Relaxed structures from a DFT study of Ge on B's site beside an adatom of H in free-standing monolayer h-BN

They can include metastable forms and reference structures, such as a clean host or a free molecule. Learned potentials proposed many of the starting structures, and made any amorphous part.

A slab (B80GeHN81, charge +1, net moment 1 μB), relaxed in HSE06:
163
Lattice="22.4557 0 0 -11.2278 19.4472 0 0 0 16" pbc="T T F"
H -10.511 19.031 6.919
B 7.5 0.006 7.65
B 9.986 0.004 7.62
B 12.475 0.003 7.635
N 7.49 1.444 7.643
N 9.984 1.443 7.62
N 12.478 1.442 7.645
B 8.741 2.166 7.626
B 11.232 2.164 7.63
N 8.737 3.604 7.622
N 11.231 3.602 7.633
B 7.494 4.327 7.627
B 9.985 4.324 7.624
N 4.994 5.767 7.628
N 7.488 5.764 7.614
N 9.983 5.762 7.623
B 3.749 6.494 7.627
B 6.244 6.487 7.609
B 8.737 6.483 7.613
B 11.23 6.481 7.637
N 1.247 7.928 7.637
N 3.744 7.928 7.602
N 6.239 7.924 7.593
N 8.734 7.922 7.607
N 11.229 7.921 7.637
B -0.002 8.649 7.647
B 2.495 8.649 7.607
B 4.993 8.646 7.588
B 7.487 8.642 7.594
B 9.982 8.639 7.621
N -0.002 10.086 7.627
N 2.494 10.086 7.593
N 4.989 10.084 7.577
N 7.485 10.082 7.588
N 9.98 10.08 7.623
B -1.25 10.806 7.639
B 1.246 10.807 7.605
B 3.741 10.805 7.58
B 6.236 10.8 7.579
B 8.732 10.796 7.607
B 11.227 10.793 7.649
N -1.25 12.246 7.632
N 1.245 12.246 7.599
N 3.74 12.245 7.577
N 6.234 12.241 7.58
N 8.731 12.239 7.619
B -2.496 12.965 7.645
B -0.002 12.966 7.613
B 2.492 12.965 7.588
B 4.986 12.962 7.582
B 7.479 12.953 7.607
N -2.497 14.406 7.64
N -0.002 14.407 7.61
N 2.492 14.406 7.594
N 4.986 14.404 7.602
N 7.477 14.395 7.637
B -1.248 15.126 7.623
B 1.245 15.127 7.603
B 3.737 15.125 7.609
B 6.228 15.119 7.647
N -1.248 16.568 7.619
N 1.245 16.567 7.61
N 3.738 16.567 7.637
B -2.491 17.288 7.633
B 0 17.288 7.614
B 2.49 17.288 7.63
N -2.491 18.729 7.629
N 0.001 18.729 7.616
B 5.023 0.011 7.714
B 14.962 0.003 7.707
N 4.996 1.447 7.713
N 14.972 1.442 7.73
B 6.251 2.171 7.666
B 13.723 2.163 7.685
N 3.749 3.611 7.723
N 6.243 3.606 7.65
N 13.725 3.602 7.687
B 2.509 4.348 7.727
B 5.002 4.333 7.664
B 12.477 4.322 7.656
B 14.969 4.322 7.724
N -0.002 5.773 7.747
N 2.499 5.775 7.662
N 12.477 5.761 7.655
N 14.971 5.761 7.704
B -1.253 6.493 7.733
B 1.248 6.494 7.678
B 13.723 6.48 7.675
B 16.216 6.481 7.716
B 18.707 6.488 7.741
N -3.745 7.925 7.699
N -1.25 7.927 7.68
N 13.723 7.92 7.669
N 16.218 7.92 7.693
B -2.499 8.647 7.678
B 12.476 8.637 7.654
B 14.97 8.638 7.68
B 17.463 8.642 7.69
N -4.991 10.082 7.679
N -2.497 10.085 7.659
N 12.475 10.079 7.66
N 14.97 10.08 7.68
B -3.744 10.803 7.668
B 13.723 10.794 7.677
B 16.218 10.797 7.683
N -6.237 12.239 7.687
N -3.744 12.245 7.664
N 11.226 12.237 7.671
N 13.722 12.238 7.692
B 9.977 12.949 7.666
B 12.474 12.947 7.698
B 14.973 12.949 7.699
B -4.989 12.96 7.677
N -7.482 14.394 7.714
N -4.991 14.404 7.676
N 9.975 14.395 7.721
N 12.473 14.396 7.736
B -6.233 15.116 7.693
B -3.74 15.124 7.655
B 8.717 15.1 7.713
B 13.73 15.091 7.738
N -8.724 16.544 7.742
N -6.237 16.565 7.689
N -3.742 16.567 7.652
N 6.227 16.562 7.717
B -7.469 17.277 7.711
B -4.98 17.287 7.672
B 4.978 17.286 7.699
N -9.934 18.7 7.692
N -7.462 18.731 7.731
N -4.979 18.73 7.678
N 2.493 18.728 7.651
N 4.981 18.727 7.746
B 2.574 0.033 7.761
B 3.762 2.181 7.77
B 16.214 2.163 7.805
N 1.259 3.636 7.841
N 16.218 3.601 7.787
B 17.461 4.323 7.816
N -2.5 5.77 7.774
N 17.465 5.76 7.755
B 11.22 15.098 7.778
N 8.708 16.538 7.827
B 12.486 17.2 7.765
B 7.46 17.276 7.839
B 17.442 0.002 7.863
N 17.465 1.441 7.905
N 2.499 1.452 7.878
N 18.712 3.601 7.913
B -0.004 4.348 7.858
B 19.947 4.34 7.879
N 11.219 16.556 7.88
N 7.457 18.72 7.95
B 1.271 2.233 8.041
B 18.705 2.164 8.01
N -1.256 3.628 7.963
B 9.928 17.229 8.036
N 19.96 1.44 8.213
B -1.268 2.221 8.209
B 8.669 19.433 8.204
N 0.028 1.602 8.397
N 9.852 18.62 8.395
Ge -11.139 19.393 9.081

A slab (B80GeHN81), relaxed in HSE06:
163
Lattice="22.4557 0 0 -11.2278 19.4472 0 0 0 16" pbc="T T F"
N 0 10.083 6.345
B -1.248 10.803 6.34
B 1.248 10.803 6.339
N -1.248 12.244 6.327
N 1.248 12.244 6.327
B -2.495 12.965 6.34
B 0 12.965 6.325
B 2.495 12.965 6.34
N -2.495 14.405 6.348
N 0 14.405 6.329
N 2.495 14.405 6.349
B -1.248 15.126 6.342
B 1.248 15.126 6.343
B 9.981 0.001 6.404
B 12.475 0.001 6.406
N 9.98 1.441 6.421
N 12.476 1.441 6.423
B 11.228 2.161 6.422
N 11.228 3.602 6.428
B 9.98 4.322 6.435
B 12.476 4.322 6.437
N 9.98 5.762 6.429
N 12.476 5.762 6.432
B 6.237 6.481 6.448
B 8.733 6.482 6.431
B 11.228 6.482 6.427
B 13.723 6.482 6.436
N -3.744 7.923 6.413
N -1.248 7.923 6.409
N 1.248 7.923 6.406
N 3.744 7.923 6.407
N 6.238 7.922 6.413
N 8.733 7.923 6.422
N 11.228 7.923 6.429
N 13.723 7.923 6.426
N 16.218 7.922 6.42
B -4.991 8.643 6.402
B -2.496 8.643 6.389
B 0 8.643 6.384
B 2.496 8.643 6.385
B 4.991 8.643 6.396
B 7.486 8.643 6.414
B 9.981 8.644 6.431
B 12.475 8.644 6.433
B 14.97 8.643 6.419
N -4.991 10.083 6.38
N -2.495 10.083 6.355
N 2.496 10.083 6.352
N 4.991 10.083 6.376
N 7.486 10.084 6.414
N 14.97 10.084 6.417
B -6.238 10.803 6.4
B -3.743 10.804 6.36
B 3.743 10.803 6.358
B 6.238 10.803 6.398
B 8.734 10.805 6.449
B 13.722 10.805 6.45
N -6.238 12.243 6.41
N -3.743 12.244 6.354
N 3.743 12.244 6.354
N 6.238 12.243 6.41
B -4.99 12.964 6.388
B 4.991 12.964 6.388
N -4.99 14.405 6.408
N 4.99 14.405 6.41
B -3.743 15.126 6.386
B 3.743 15.126 6.388
N -3.742 16.566 6.41
N -1.247 16.567 6.358
N 1.248 16.567 6.359
N 3.742 16.566 6.413
B -2.495 17.287 6.391
B 0 17.287 6.365
B 2.495 17.287 6.394
N -2.494 18.728 6.414
N 0 18.728 6.385
N 2.494 18.728 6.418
B 7.489 0.001 6.472
B 14.967 0.001 6.478
N 7.484 1.441 6.492
N 14.972 1.441 6.499
B 8.732 2.161 6.453
B 13.724 2.161 6.458
N 6.238 3.601 6.54
N 8.732 3.602 6.454
N 13.723 3.602 6.459
N 16.218 3.601 6.549
B 7.485 4.321 6.479
B 14.971 4.321 6.486
N -2.498 5.767 6.522
N 0 5.767 6.538
N 2.498 5.767 6.515
N 4.99 5.76 6.487
N 7.485 5.762 6.451
N 14.971 5.762 6.458
N 17.466 5.76 6.496
B -3.745 6.484 6.475
B -1.249 6.484 6.486
B 1.249 6.484 6.483
B 3.745 6.484 6.467
B 16.218 6.481 6.456
N 9.981 10.084 6.45
N 12.475 10.084 6.452
B 11.228 10.805 6.478
N 8.734 12.246 6.489
N 11.228 12.245 6.54
N 13.721 12.246 6.489
B -7.484 12.962 6.469
B 7.485 12.962 6.47
N -7.482 14.4 6.517
N 7.482 14.4 6.52
B -6.236 15.124 6.484
B 6.236 15.123 6.488
N -6.233 16.564 6.538
N 6.233 16.564 6.544
B -4.987 17.286 6.486
B 4.988 17.286 6.491
N -4.984 18.727 6.519
N 4.984 18.727 6.526
B 5.004 0.001 6.647
B 6.236 2.161 6.566
B 16.22 2.161 6.575
B 2.502 4.333 6.645
B 4.99 4.32 6.564
B 17.466 4.32 6.574
B 9.982 12.966 6.566
B 12.474 12.966 6.565
B -8.726 15.114 6.646
B 8.726 15.114 6.65
B 17.452 0 6.655
N 4.991 1.442 6.677
N 17.465 1.442 6.686
N 3.744 3.601 6.675
N 18.712 3.601 6.685
B -2.502 4.333 6.652
B 0 4.334 6.695
N 9.981 14.404 6.679
N 12.474 14.404 6.677
B -7.474 17.28 6.693
B 7.474 17.28 6.701
B 3.742 2.16 6.799
B 18.714 2.16 6.809
N -1.258 3.627 6.77
N 1.258 3.626 6.765
B 11.228 15.127 6.802
N -8.716 16.545 6.766
N 8.716 16.544 6.772
N -7.457 18.723 6.766
N 7.458 18.723 6.775
N 2.505 1.446 7.051
N 19.951 1.446 7.06
B -1.263 2.221 7.084
B 1.263 2.221 7.079
N 11.228 16.555 7.055
B -9.935 17.243 7.081
B 9.936 17.243 7.085
B -8.672 19.431 7.079
B 8.672 19.43 7.088
N 0.001 1.636 7.408
N -9.809 18.629 7.408
N 9.81 18.628 7.414
Ge 0.002 0 8.148
H 0.005 0.002 9.675

A slab (B80GeHN81, charge +2), relaxed in HSE06:
163
Lattice="22.4557 0 0 -11.2278 19.4472 0 0 0 16" pbc="T T F"
H -10.463 19.004 6.926
N 6.239 7.924 7.531
N 8.735 7.921 7.542
B 4.993 8.645 7.53
B 7.487 8.642 7.531
N 2.494 10.085 7.535
N 4.989 10.084 7.52
N 7.485 10.081 7.533
B 1.246 10.805 7.545
B 3.74 10.805 7.525
B 6.237 10.8 7.532
N 1.246 12.245 7.538
N 3.74 12.244 7.534
B 2.493 12.965 7.544
B 7.501 0.006 7.646
B 9.986 0.003 7.615
B 12.472 0.001 7.647
N 7.491 1.445 7.64
N 9.984 1.443 7.615
B 8.741 2.165 7.615
B 11.23 2.164 7.628
N 6.244 3.607 7.638
N 8.737 3.604 7.598
N 11.231 3.602 7.618
B 7.494 4.327 7.596
B 9.986 4.323 7.594
B 12.476 4.321 7.643
N 4.994 5.767 7.597
N 7.489 5.764 7.565
N 9.983 5.762 7.575
N 12.478 5.76 7.624
B 3.75 6.495 7.6
B 6.245 6.487 7.559
B 8.738 6.481 7.557
B 11.229 6.481 7.589
B 13.724 6.481 7.646
N 1.247 7.928 7.613
N 3.744 7.928 7.555
N 11.229 7.92 7.578
N 13.724 7.919 7.623
B -2.499 8.648 7.65
B -0.004 8.65 7.616
B 2.497 8.649 7.562
B 9.983 8.639 7.559
B 12.476 8.636 7.598
B 14.969 8.639 7.634
N -4.991 10.082 7.622
N -2.497 10.086 7.604
N -0.002 10.085 7.572
N 9.98 10.079 7.57
N 12.475 10.078 7.604
N 14.97 10.079 7.622
B -3.746 10.804 7.604
B -1.25 10.807 7.577
B 8.732 10.795 7.563
B 11.227 10.793 7.603
B 13.723 10.794 7.623
B 16.218 10.797 7.621
N -6.237 12.238 7.625
N -3.745 12.244 7.592
N -1.25 12.246 7.56
N 6.234 12.24 7.556
N 8.73 12.238 7.602
N 11.226 12.236 7.645
N 13.722 12.237 7.648
B -4.99 12.96 7.612
B -2.497 12.965 7.575
B -0.004 12.967 7.55
B 4.986 12.96 7.562
B 7.478 12.951 7.602
N -4.991 14.404 7.623
N -2.497 14.406 7.579
N -0.003 14.406 7.558
N 2.492 14.406 7.568
N 4.986 14.403 7.61
B -3.742 15.125 7.605
B -1.249 15.127 7.573
B 1.243 15.126 7.573
B 3.735 15.125 7.611
N -3.742 16.567 7.62
N -1.249 16.567 7.588
N 1.245 16.567 7.599
B -2.491 17.288 7.608
B -0.002 17.289 7.599
B 2.489 17.287 7.643
N -2.49 18.729 7.619
N 0.001 18.728 7.615
B 5.028 0.012 7.733
B 14.958 0.002 7.747
N 4.999 1.448 7.734
N 12.477 1.442 7.657
B 6.254 2.172 7.668
B 13.722 2.163 7.705
N 3.75 3.613 7.743
N 13.724 3.601 7.695
B 5.004 4.333 7.655
B 14.967 4.323 7.735
N 2.5 5.776 7.665
N 14.971 5.76 7.697
B 1.25 6.496 7.684
B 16.216 6.482 7.71
N -3.745 7.926 7.681
N -1.25 7.928 7.668
N 16.218 7.92 7.663
B -4.993 8.645 7.654
B 9.978 12.946 7.661
B 12.474 12.944 7.676
B 14.973 12.948 7.653
N -7.482 14.392 7.686
N 7.475 14.393 7.666
N 9.974 14.392 7.748
N 12.473 14.393 7.741
B -6.233 15.115 7.661
B 6.227 15.116 7.681
B 13.732 15.086 7.738
N -6.236 16.565 7.679
N 3.737 16.565 7.662
B -7.466 17.275 7.727
B -4.979 17.287 7.659
B 4.973 17.284 7.75
N -9.93 18.698 7.743
N -4.978 18.73 7.68
N 2.491 18.727 7.674
B 2.586 0.034 7.814
N 14.97 1.441 7.768
B 3.768 2.183 7.803
B 16.209 2.163 7.85
N 16.217 3.601 7.821
B 2.515 4.353 7.756
N -2.501 5.774 7.813
N -0.001 5.776 7.783
N 17.464 5.762 7.773
B -1.254 6.498 7.756
B 18.704 6.492 7.754
B 8.715 15.092 7.758
B 11.222 15.091 7.808
N -8.723 16.541 7.767
N 6.225 16.56 7.779
B 12.491 17.189 7.816
N -7.459 18.73 7.764
N 4.977 18.726 7.806
B 17.434 0 7.932
N 2.503 1.454 7.93
N 1.262 3.642 7.905
B -2.511 4.348 7.937
B 17.459 4.328 7.853
B -0.004 4.356 7.919
N 8.705 16.532 7.905
N 11.22 16.552 7.932
B 7.454 17.272 7.916
N 17.462 1.44 7.962
N -1.258 3.637 8.035
N 18.711 3.604 7.965
N 7.449 18.718 8.031
B 1.284 2.241 8.089
B 18.699 2.168 8.061
B 9.929 17.214 8.09
N 19.959 1.441 8.26
B -1.274 2.234 8.263
B 8.655 19.433 8.262
N 0.027 1.606 8.418
N 9.85 18.621 8.418
Ge -11.148 19.401 9.074

A slab (B80GeHN81, charge -1, net moment 1 μB), relaxed in r2SCAN+rVV10:
163
Lattice="22.4948 0 0 -11.2474 19.4811 0 0 0 16" pbc="T T F"
N -9.93 18.712 6.751
H -10.806 19.219 6.769
N -7.491 18.757 7.05
B -8.756 19.477 7.017
B 7.495 -0.002 7.109
N 4.992 1.441 7.101
N 7.496 1.442 7.118
B 6.237 2.16 7.112
N 6.245 3.606 7.121
B 4.988 4.322 7.128
B 7.492 4.326 7.138
N 2.497 5.775 7.12
N 4.995 5.77 7.104
N 7.496 5.771 7.136
B 1.245 6.491 7.144
B 3.743 6.491 7.095
B 6.243 6.491 7.11
N 1.247 7.938 7.098
N 3.747 7.938 7.074
N 6.247 7.936 7.1
B -0.003 8.656 7.115
B 2.496 8.657 7.074
B 4.996 8.658 7.082
B 7.496 8.659 7.133
N -2.5 10.101 7.139
N -0.002 10.102 7.085
N 2.498 10.102 7.062
N 4.998 10.102 7.082
N 7.497 10.103 7.138
B -1.251 10.822 7.099
B 1.248 10.822 7.069
B 3.748 10.824 7.074
B 6.247 10.825 7.117
N -3.749 12.265 7.116
N -1.25 12.266 7.081
N 1.249 12.266 7.07
N 3.748 12.267 7.09
N 6.247 12.267 7.138
B -4.999 12.987 7.124
B -2.5 12.987 7.091
B -0.001 12.987 7.078
B 2.499 12.989 7.092
B 4.998 12.99 7.131
N -7.496 14.428 7.136
N -4.997 14.428 7.096
N -2.498 14.429 7.082
N 0 14.43 7.09
N 2.498 14.431 7.125
B -8.749 15.157 7.144
B -6.25 15.153 7.098
B -3.75 15.152 7.084
B -1.25 15.152 7.092
B 1.25 15.153 7.124
N -8.744 16.587 7.084
N -6.246 16.592 7.067
N -3.747 16.593 7.083
N -1.249 16.595 7.109
B -10.001 17.32 7.052
B -7.502 17.317 7.055
B -5.001 17.316 7.078
B -2.5 17.316 7.103
N -4.996 18.758 7.09
N -2.498 18.759 7.119
B -6.254 19.478 7.088
B 9.997 -0.001 7.162
B 12.499 -0.001 7.246
N 2.481 1.434 7.229
N 9.997 1.443 7.184
B 3.725 2.151 7.165
B 8.744 2.162 7.154
B 11.248 2.163 7.238
N 3.743 3.604 7.166
N 8.746 3.607 7.164
B 2.489 4.326 7.179
B 9.996 4.327 7.208
N -0.002 5.776 7.225
N 9.996 5.772 7.209
B -1.251 6.491 7.239
B 8.745 6.493 7.169
B 11.247 6.493 7.245
N -3.749 7.937 7.247
N -1.252 7.938 7.171
N 8.747 7.937 7.167
N 11.246 7.937 7.236
B -4.998 8.657 7.244
B -2.5 8.656 7.185
B 9.996 8.66 7.202
B 12.497 8.66 7.249
N -4.999 10.101 7.196
N 9.997 10.103 7.202
N 12.496 10.103 7.232
N 14.996 10.102 7.23
B -6.249 10.823 7.196
B -3.75 10.822 7.15
B 8.747 10.828 7.178
B 11.246 10.829 7.219
B 13.746 10.827 7.221
N -6.248 12.265 7.159
N 8.747 12.269 7.197
N 11.247 12.269 7.22
N 13.746 12.268 7.195
B -7.499 12.99 7.165
B 7.497 12.993 7.184
B 9.998 12.999 7.23
B 12.494 12.999 7.201
N 4.996 14.431 7.175
N 7.494 14.43 7.223
N 12.495 14.436 7.184
B 3.749 15.154 7.177
B 6.248 15.156 7.236
N 1.249 16.595 7.163
N 3.747 16.595 7.233
B 0 17.317 7.152
B 2.501 17.317 7.223
N 0.001 18.759 7.185
B 15.001 -0.002 7.343
N 12.498 1.442 7.277
B 13.752 2.162 7.335
N 1.251 3.619 7.289
N 11.247 3.607 7.251
N 13.748 3.607 7.341
B -0.001 4.327 7.334
B 12.499 4.327 7.294
N -2.5 5.774 7.32
N 12.497 5.772 7.286
N 14.998 5.771 7.337
B -3.746 6.491 7.313
B 13.749 6.492 7.3
B 16.251 6.49 7.331
N 13.747 7.937 7.274
N 16.247 7.936 7.283
B 14.998 8.658 7.264
N 9.998 14.436 7.27
B 8.746 15.161 7.282
B 11.246 15.179 7.252
N 6.243 16.594 7.313
N 11.246 16.615 7.298
B 5 17.317 7.307
N 2.499 18.759 7.273
N 14.999 1.442 7.379
B 16.259 2.159 7.444
N 16.249 3.606 7.428
B -2.493 4.325 7.43
B 15.002 4.325 7.37
B 17.507 4.321 7.435
N 17.498 5.77 7.365
N 8.739 16.588 7.381
B 7.499 17.318 7.414
N 4.997 18.758 7.369
N 17.502 1.441 7.52
B 1.236 2.169 7.498
N -1.25 3.617 7.463
N 18.751 3.605 7.505
N 7.491 18.756 7.517
B 6.256 19.478 7.469
B 18.772 2.151 7.602
B 9.989 17.329 7.567
B -1.215 2.178 7.745
N 20.008 1.44 7.768
B 8.756 19.45 7.778
N 0.044 1.549 7.94
N 9.932 18.679 7.985
Ge 22.44 0.062 9.249

A slab (B80GeHN81, charge -1, net moment 1 μB), relaxed in r2SCAN+rVV10:
163
Lattice="22.4948 0 0 -11.2474 19.4811 0 0 0 16" pbc="T T F"
B 0 12.987 6.347
N 0 14.43 6.349
B 9.997 -0.001 6.432
B 12.499 -0.001 6.437
N -1.249 7.937 6.445
N 1.25 7.937 6.44
B -2.498 8.656 6.433
B 0 8.656 6.418
B 2.499 8.656 6.424
B 4.998 8.658 6.447
N -4.999 10.102 6.44
N -2.499 10.101 6.395
N 0 10.101 6.376
N 2.5 10.101 6.389
N 4.999 10.102 6.428
B -3.749 10.823 6.409
B -1.25 10.822 6.371
B 1.25 10.822 6.37
B 3.75 10.823 6.402
N -3.749 12.266 6.397
N -1.25 12.266 6.351
N 1.25 12.266 6.351
N 3.75 12.266 6.394
B -5 12.989 6.438
B -2.5 12.988 6.372
B 2.501 12.988 6.372
B 5.001 12.989 6.436
N -4.999 14.43 6.449
N -2.499 14.43 6.374
N 2.5 14.43 6.377
B -3.751 15.153 6.417
B -1.25 15.152 6.365
B 1.251 15.152 6.367
B 3.752 15.153 6.422
N -3.749 16.594 6.435
N -1.25 16.595 6.38
N 1.25 16.595 6.383
N 3.749 16.595 6.444
B -2.502 17.316 6.415
B 0 17.316 6.389
B 2.502 17.316 6.422
N -2.499 18.759 6.438
N 0 18.759 6.41
N 2.5 18.759 6.447
B 7.495 -0.001 6.499
B 15 -0.001 6.512
N 7.496 1.442 6.523
N 9.997 1.443 6.453
N 12.498 1.443 6.459
N 14.999 1.442 6.537
B 8.744 2.163 6.489
B 11.248 2.163 6.46
B 13.752 2.163 6.5
N 8.747 3.607 6.497
N 11.248 3.607 6.475
N 13.748 3.607 6.509
B 7.494 4.326 6.525
B 9.996 4.328 6.485
B 12.499 4.328 6.491
B 15.002 4.326 6.541
N 2.501 5.775 6.548
N 4.998 5.77 6.529
N 7.498 5.772 6.503
N 9.998 5.772 6.489
N 12.498 5.772 6.496
N 14.998 5.772 6.52
N 17.498 5.77 6.549
B -3.746 6.491 6.524
B -1.248 6.49 6.52
B 1.248 6.49 6.514
B 3.747 6.491 6.507
B 6.245 6.491 6.498
B 8.746 6.493 6.492
B 11.248 6.494 6.494
B 13.749 6.493 6.504
B 16.251 6.491 6.518
N -3.749 7.937 6.466
N 3.749 7.937 6.45
N 6.248 7.936 6.469
N 8.748 7.937 6.49
N 11.248 7.938 6.504
N 13.747 7.937 6.502
N 16.247 7.936 6.487
B -4.997 8.658 6.463
B 7.497 8.659 6.479
B 9.998 8.661 6.507
B 12.498 8.661 6.513
B 14.998 8.659 6.494
N 7.499 10.103 6.482
N 9.998 10.103 6.531
N 12.497 10.103 6.536
N 14.996 10.103 6.494
B -6.248 10.825 6.469
B 6.249 10.825 6.458
B 8.749 10.829 6.525
B 13.746 10.829 6.532
N -6.248 12.266 6.474
N 6.249 12.266 6.468
B -7.499 12.991 6.538
B 7.499 12.991 6.536
N 4.999 14.43 6.453
B -6.251 15.154 6.531
B 6.251 15.154 6.536
B -5.002 17.317 6.514
B 5.003 17.317 6.525
N -4.995 18.759 6.544
B 6.24 2.161 6.602
B 16.255 2.161 6.618
N 6.248 3.607 6.581
N 16.248 3.607 6.598
B 4.991 4.322 6.602
B 17.504 4.323 6.62
N -2.5 5.775 6.56
N 0 5.775 6.562
B 11.248 10.83 6.563
N 8.749 12.269 6.564
N 11.248 12.268 6.625
N 13.746 12.269 6.568
B 10 12.999 6.646
B 12.496 12.999 6.647
N -7.496 14.428 6.577
N 7.497 14.428 6.579
N -6.246 16.593 6.572
N 6.246 16.593 6.582
N 4.996 18.759 6.558
N 4.999 1.443 6.708
N 17.496 1.443 6.723
N 3.749 3.606 6.703
N 18.746 3.606 6.719
B -2.496 4.329 6.683
B 0 4.327 6.707
B 2.497 4.329 6.671
B -8.746 15.154 6.711
B 8.746 15.154 6.715
B -7.497 17.316 6.732
B 7.497 17.316 6.742
B -6.249 19.478 6.676
B 6.249 19.478 6.69
B 3.736 2.156 6.829
B 18.759 2.156 6.843
N -1.257 3.623 6.779
N 1.257 3.623 6.773
N 9.999 14.433 6.751
N 12.497 14.433 6.751
N -8.735 16.58 6.818
N 8.736 16.58 6.825
N -7.478 18.756 6.793
N 7.479 18.756 6.805
B 11.248 15.172 6.875
N 2.51 1.447 7.068
N 19.986 1.447 7.078
B -1.237 2.188 7.073
B 1.239 2.188 7.067
N 11.248 16.589 7.115
B -8.718 19.461 7.121
B 8.72 19.46 7.131
B -9.96 17.304 7.155
B 9.962 17.304 7.16
N 0.001 1.57 7.333
N -9.845 18.681 7.468
N 9.848 18.68 7.475
Ge 11.251 19.439 8.474
H 11.254 18.247 9.653

A slab (B80GeHN81, charge -1, net moment 1 μB), relaxed in HSE06:
163
Lattice="22.4557 0 0 -11.2278 19.4472 0 0 0 16" pbc="T T F"
N -9.905 18.686 6.765
H -10.781 19.19 6.781
B 2.492 -0.002 7.041
B -9.979 17.291 7.032
B 7.484 -0.001 7.11
B 9.981 -0.001 7.115
B 12.479 -0.001 7.142
N 4.984 1.439 7.133
N 7.484 1.44 7.118
N 9.981 1.44 7.127
B 6.227 2.157 7.129
B 8.73 2.159 7.124
B 11.23 2.159 7.146
N 6.235 3.6 7.136
N 8.732 3.601 7.127
B 7.48 4.319 7.126
B 9.98 4.32 7.135
N 2.494 5.765 7.143
N 4.988 5.761 7.121
N 7.484 5.761 7.115
N 9.981 5.762 7.129
B 3.739 6.48 7.114
B 6.234 6.48 7.106
B 8.731 6.482 7.115
B 11.229 6.482 7.138
N -1.248 7.924 7.138
N 1.247 7.925 7.103
N 3.742 7.924 7.083
N 6.237 7.923 7.085
N 8.733 7.923 7.102
N 11.229 7.923 7.124
N 13.724 7.922 7.146
B -4.988 8.641 7.146
B -2.494 8.641 7.132
B -0.001 8.642 7.105
B 2.493 8.642 7.079
B 4.989 8.643 7.074
B 7.484 8.644 7.087
B 9.98 8.645 7.109
B 12.477 8.645 7.128
B 14.973 8.643 7.143
N -4.989 10.083 7.115
N -2.494 10.084 7.099
N 0 10.084 7.076
N 2.495 10.084 7.058
N 4.99 10.084 7.059
N 7.485 10.085 7.077
N 9.981 10.085 7.103
N 12.476 10.085 7.115
N 14.971 10.084 7.12
B -6.236 10.804 7.111
B -3.742 10.803 7.099
B -1.247 10.803 7.08
B 1.247 10.803 7.061
B 3.742 10.804 7.054
B 6.238 10.806 7.066
B 8.733 10.809 7.092
B 11.228 10.81 7.11
B 13.723 10.808 7.113
N -6.235 12.243 7.096
N -3.741 12.243 7.083
N -1.247 12.244 7.067
N 1.248 12.245 7.053
N 3.742 12.245 7.051
N 6.237 12.245 7.067
N 8.733 12.247 7.1
N 11.228 12.248 7.116
N 13.723 12.247 7.104
B -7.484 12.967 7.099
B -4.989 12.965 7.086
B -2.494 12.964 7.073
B 0.001 12.965 7.06
B 2.496 12.965 7.054
B 4.991 12.967 7.064
B 7.485 12.97 7.092
B 9.982 12.977 7.129
B 12.474 12.976 7.111
N -7.481 14.402 7.094
N -4.987 14.403 7.078
N -2.493 14.404 7.07
N 0.001 14.405 7.063
N 2.495 14.405 7.065
N 4.988 14.405 7.083
N 7.482 14.405 7.117
N 12.474 14.411 7.113
B -8.731 15.13 7.099
B -6.237 15.126 7.08
B -3.742 15.125 7.076
B -1.246 15.125 7.071
B 1.249 15.126 7.072
B 3.744 15.127 7.088
B 6.238 15.13 7.127
N -8.726 16.558 7.064
N -6.232 16.563 7.068
N -3.739 16.565 7.081
N -1.246 16.566 7.082
N 1.248 16.566 7.091
N 3.741 16.566 7.12
B -7.486 17.288 7.059
B -4.99 17.286 7.084
B -2.494 17.286 7.089
B 0.002 17.286 7.095
B 2.497 17.287 7.12
N -7.475 18.725 7.073
N -4.985 18.725 7.104
N -2.492 18.726 7.102
N 0.002 18.727 7.114
B -6.24 19.445 7.112
B 14.976 -0.001 7.205
N 12.478 1.44 7.161
N 14.975 1.44 7.235
B 3.719 2.149 7.2
B 13.73 2.158 7.2
N 3.739 3.598 7.2
N 11.229 3.601 7.151
N 13.726 3.6 7.203
B 2.487 4.319 7.207
B 4.981 4.315 7.152
B 12.479 4.32 7.171
B 14.978 4.318 7.233
N -2.495 5.764 7.246
N -0.001 5.767 7.213
N 12.477 5.762 7.16
N 14.973 5.761 7.203
N 17.469 5.759 7.242
B -3.739 6.479 7.216
B -1.247 6.48 7.199
B 1.245 6.48 7.151
B 13.727 6.481 7.17
B 16.224 6.478 7.202
N -3.742 7.922 7.16
N 16.22 7.921 7.162
N 9.981 14.411 7.174
B 8.731 15.134 7.181
B 11.227 15.152 7.178
N 6.233 16.565 7.189
N 11.226 16.585 7.245
B 4.993 17.288 7.179
N 2.496 18.727 7.151
N 4.989 18.726 7.23
N 2.478 1.433 7.263
B 16.231 2.156 7.306
N 1.25 3.614 7.308
N 16.222 3.599 7.291
B -0.001 4.321 7.322
B 17.477 4.313 7.31
N 8.723 16.558 7.282
B 7.486 17.288 7.299
B 6.244 19.444 7.338
N 17.471 1.439 7.388
N -1.249 3.611 7.418
N 18.717 3.597 7.395
B -2.489 4.318 7.352
N 7.476 18.723 7.401
B 18.737 2.147 7.492
B 1.231 2.167 7.515
B 9.966 17.297 7.496
N 19.967 1.436 7.681
B -1.22 2.175 7.697
B 8.734 19.415 7.687
N 0.031 1.548 7.933
N 9.902 18.643 7.919
Ge 22.342 0.057 9.235
